Relaxed structures: P-31m InSiTe3(0001) on P-3m1 HfS2(0001)

1 cell of InSiTe3(0001) on 4 of HfS2(0001), with [2-1-10] along [11-20]; the film is strained by +2.5% and +2.5% in the plane and −1.9% along its normal. The learned potential PET-MAD placed the film on the substrate, for up to three pairs of terminations. DFT then relaxed up to 6 Å on each side of the interface, with the rest of the substrate held and the rest of the film rigid, and the same atoms of each slab alone.

The interface (16 Hf, 8 In, 32 S, 8 Si and 24 Te atoms), relaxed in r2SCAN+rVV10:
88
Lattice="7.2596 0 0 -3.6298 6.287 0 0 0 64" pbc="T T F"
S 1.813 1.04 7.648
S 5.443 1.04 7.648
S -0.002 4.183 7.648
S 3.628 4.183 7.648
Hf 1.81 3.13 9.084
Hf 5.439 3.13 9.084
Hf -0.005 6.273 9.084
Hf 3.624 6.273 9.084
S -0.003 2.088 10.518
S 3.626 2.088 10.518
S -1.818 5.232 10.518
S 1.812 5.232 10.518
S 1.815 1.048 13.529
S 5.445 1.048 13.529
S 0 4.191 13.529
S 3.63 4.191 13.529
Hf 0 0 14.965
Hf 3.63 0 14.965
Hf -1.815 3.143 14.965
Hf 1.815 3.143 14.965
S 0 2.096 16.401
S 3.63 2.096 16.401
S -1.815 5.239 16.401
S 1.815 5.239 16.401
S 1.815 1.048 19.414
S 5.445 1.048 19.414
S 0 4.191 19.414
S 3.63 4.191 19.414
Hf 0 0 20.85
Hf 3.63 0 20.85
Hf -1.815 3.143 20.85
Hf 1.815 3.143 20.85
S 0 2.096 22.286
S 3.63 2.096 22.286
S -1.815 5.239 22.286
S 1.815 5.239 22.286
S 1.817 1.065 25.27
S 5.441 1.068 25.274
S -0.003 4.207 25.277
S 3.631 4.204 25.273
Hf -0.001 0.018 26.706
Hf 3.629 0.018 26.712
Hf -1.817 3.161 26.714
Hf 1.814 3.157 26.709
S -0.006 2.111 28.15
S 1.818 5.249 28.138
S -1.817 5.266 28.146
S 3.629 2.111 28.162
Te 1.492 1.89 31.583
Te -2.121 3.988 31.592
Te 1.486 6.128 31.599
Si 2.7 4.004 32.276
In -0.929 6.102 33.447
In -0.928 1.907 33.456
Si 2.7 4.005 34.588
Te 3.909 1.901 35.309
Te 0.268 4.006 35.299
Te -3.342 6.109 35.301
Te 1.482 1.9 38.651
Te -2.139 4.014 38.653
Te 1.477 6.115 38.651
Si 2.691 4.009 39.361
In -0.937 1.914 40.513
In -0.935 6.107 40.516
Si 2.695 4.012 41.673
Te 3.909 1.906 42.381
Te 0.262 4.008 42.375
Te -3.347 6.118 42.377
Te 1.482 1.9 45.722
Te -2.139 4.014 45.724
Te 1.477 6.115 45.722
Si 2.691 4.009 46.432
In -0.937 1.914 47.584
In -0.935 6.107 47.587
Si 2.695 4.012 48.744
Te 0.262 4.008 49.446
Te -3.347 6.118 49.449
Te 3.909 1.906 49.452
Te 1.482 1.9 52.794
Te -2.139 4.014 52.795
Te 1.477 6.115 52.794
Si 2.691 4.01 53.497
In -0.934 1.913 54.641
In -0.936 6.109 54.65
Si 2.69 4.004 55.798
Te 3.908 1.898 56.498
Te 0.255 4.002 56.494
Te -3.354 6.111 56.495

The strained slab of P-31m InSiTe3(0001) alone (8 In, 8 Si and 24 Te atoms), relaxed in r2SCAN+rVV10:
40
Lattice="7.2596 0 0 -3.6298 6.287 0 0 0 38.4" pbc="T T F"
Te 1.473 1.906 6.805
Te -2.14 4.014 6.806
Te 1.474 6.124 6.809
Si 2.687 4.014 7.507
In -0.935 1.92 8.658
In -0.938 6.108 8.652
Si 2.693 4.016 9.809
Te 3.909 1.909 10.511
Te 0.261 4.018 10.51
Te -3.352 6.123 10.51
Te 1.485 1.906 13.749
Te 1.48 6.121 13.749
Te -2.135 4.02 13.75
Si 2.694 4.015 14.459
In -0.934 1.92 15.61
In -0.931 6.113 15.613
Si 2.698 4.018 16.771
Te 3.912 1.912 17.479
Te 0.265 4.014 17.472
Te -3.344 6.124 17.475
Te 1.485 1.906 20.82
Te -2.135 4.02 20.821
Te 1.48 6.121 20.82
Si 2.694 4.015 21.53
In -0.934 1.92 22.681
In -0.931 6.113 22.685
Si 2.698 4.018 23.842
Te 3.912 1.912 24.55
Te 0.265 4.014 24.544
Te -3.344 6.124 24.546
Te 1.485 1.906 27.891
Te -2.135 4.02 27.892
Te 1.48 6.121 27.891
Si 2.695 4.016 28.595
In -0.931 1.919 29.738
In -0.933 6.115 29.748
Si 2.693 4.01 30.895
Te 3.911 1.904 31.595
Te 0.258 4.008 31.591
Te -3.351 6.117 31.592
